Relaxed crystal structures

LuSc2RhC4 (Immm), relaxed in r2SCAN:
{"group": "Immm", "cell": {"a": 3.481, "b": 4.484, "c": 12.339}, "sites": [["Lu", "2a", 0, 0, 0], ["Sc", "4j", 0.5, 0, 0.3096], ["Rh", "2c", 0.5, 0.5, 0], ["C", "8l", 0, 0.338, 0.369]]}

Sc3BeC4 (Immm), relaxed in r2SCAN:
{"group": "Immm", "cell": {"a": 3.406, "b": 4.356, "c": 11.852}, "sites": [["Sc", "2a", 0, 0, 0], ["Sc", "4j", 0.5, 0, 0.3151], ["Be", "2c", 0.5, 0.5, 0], ["C", "8l", 0, 0.3364, 0.3746]]}

LiSc2BeC4 (Immm), relaxed in r2SCAN:
{"group": "Immm", "cell": {"a": 3.42, "b": 4.228, "c": 11.606}, "sites": [["Li", "2a", 0, 0, 0], ["Sc", "4j", 0.5, 0, 0.3207], ["Be", "2c", 0.5, 0.5, 0], ["C", "8l", 0, 0.3408, 0.3767]]}

LiSc2CoC4 (Immm), relaxed in r2SCAN:
{"group": "Immm", "cell": {"a": 3.368, "b": 4.248, "c": 11.794}, "sites": [["Li", "2a", 0, 0, 0], ["Sc", "4j", 0.5, 0, 0.3164], ["Co", "2c", 0.5, 0.5, 0], ["C", "8l", 0, 0.3406, 0.3784]]}

LiScC2 (Immm), relaxed in r2SCAN:
{"group": "Immm", "cell": {"a": 3.278, "b": 4.457, "c": 12.556}, "sites": [["Li", "2a", 0, 0, 0], ["Sc", "4j", 0.5, 0, 0.3173], ["Li", "2c", 0.5, 0.5, 0], ["C", "8l", 0, 0.3517, 0.3656]]}

Li3ScC4 (Immm), relaxed in r2SCAN:
{"group": "Immm", "cell": {"a": 3.42, "b": 4.679, "c": 11.894}, "sites": [["Sc", "2a", 0, 0, 0], ["Li", "4j", 0.5, 0, 0.3114], ["Li", "2c", 0.5, 0.5, 0], ["C", "8l", 0, 0.3625, 0.3725]]}

YScB4C2 (Immm), relaxed in r2SCAN:
{"group": "Immm", "cell": {"a": 3.201, "b": 7.667, "c": 7.028}, "sites": [["Sc", "2a", 0, 0, 0], ["Y", "2c", 0.5, 0.5, 0], ["C", "4j", 0.5, 0, 0.2352], ["B", "8l", 0, 0.3068, 0.2551]]}

CaScB4C2 (Immm), relaxed in r2SCAN:
{"group": "Immm", "cell": {"a": 3.185, "b": 7.654, "c": 7.123}, "sites": [["Sc", "2a", 0, 0, 0], ["Ca", "2c", 0.5, 0.5, 0], ["C", "4j", 0.5, 0, 0.234], ["B", "8l", 0, 0.308, 0.2564]]}
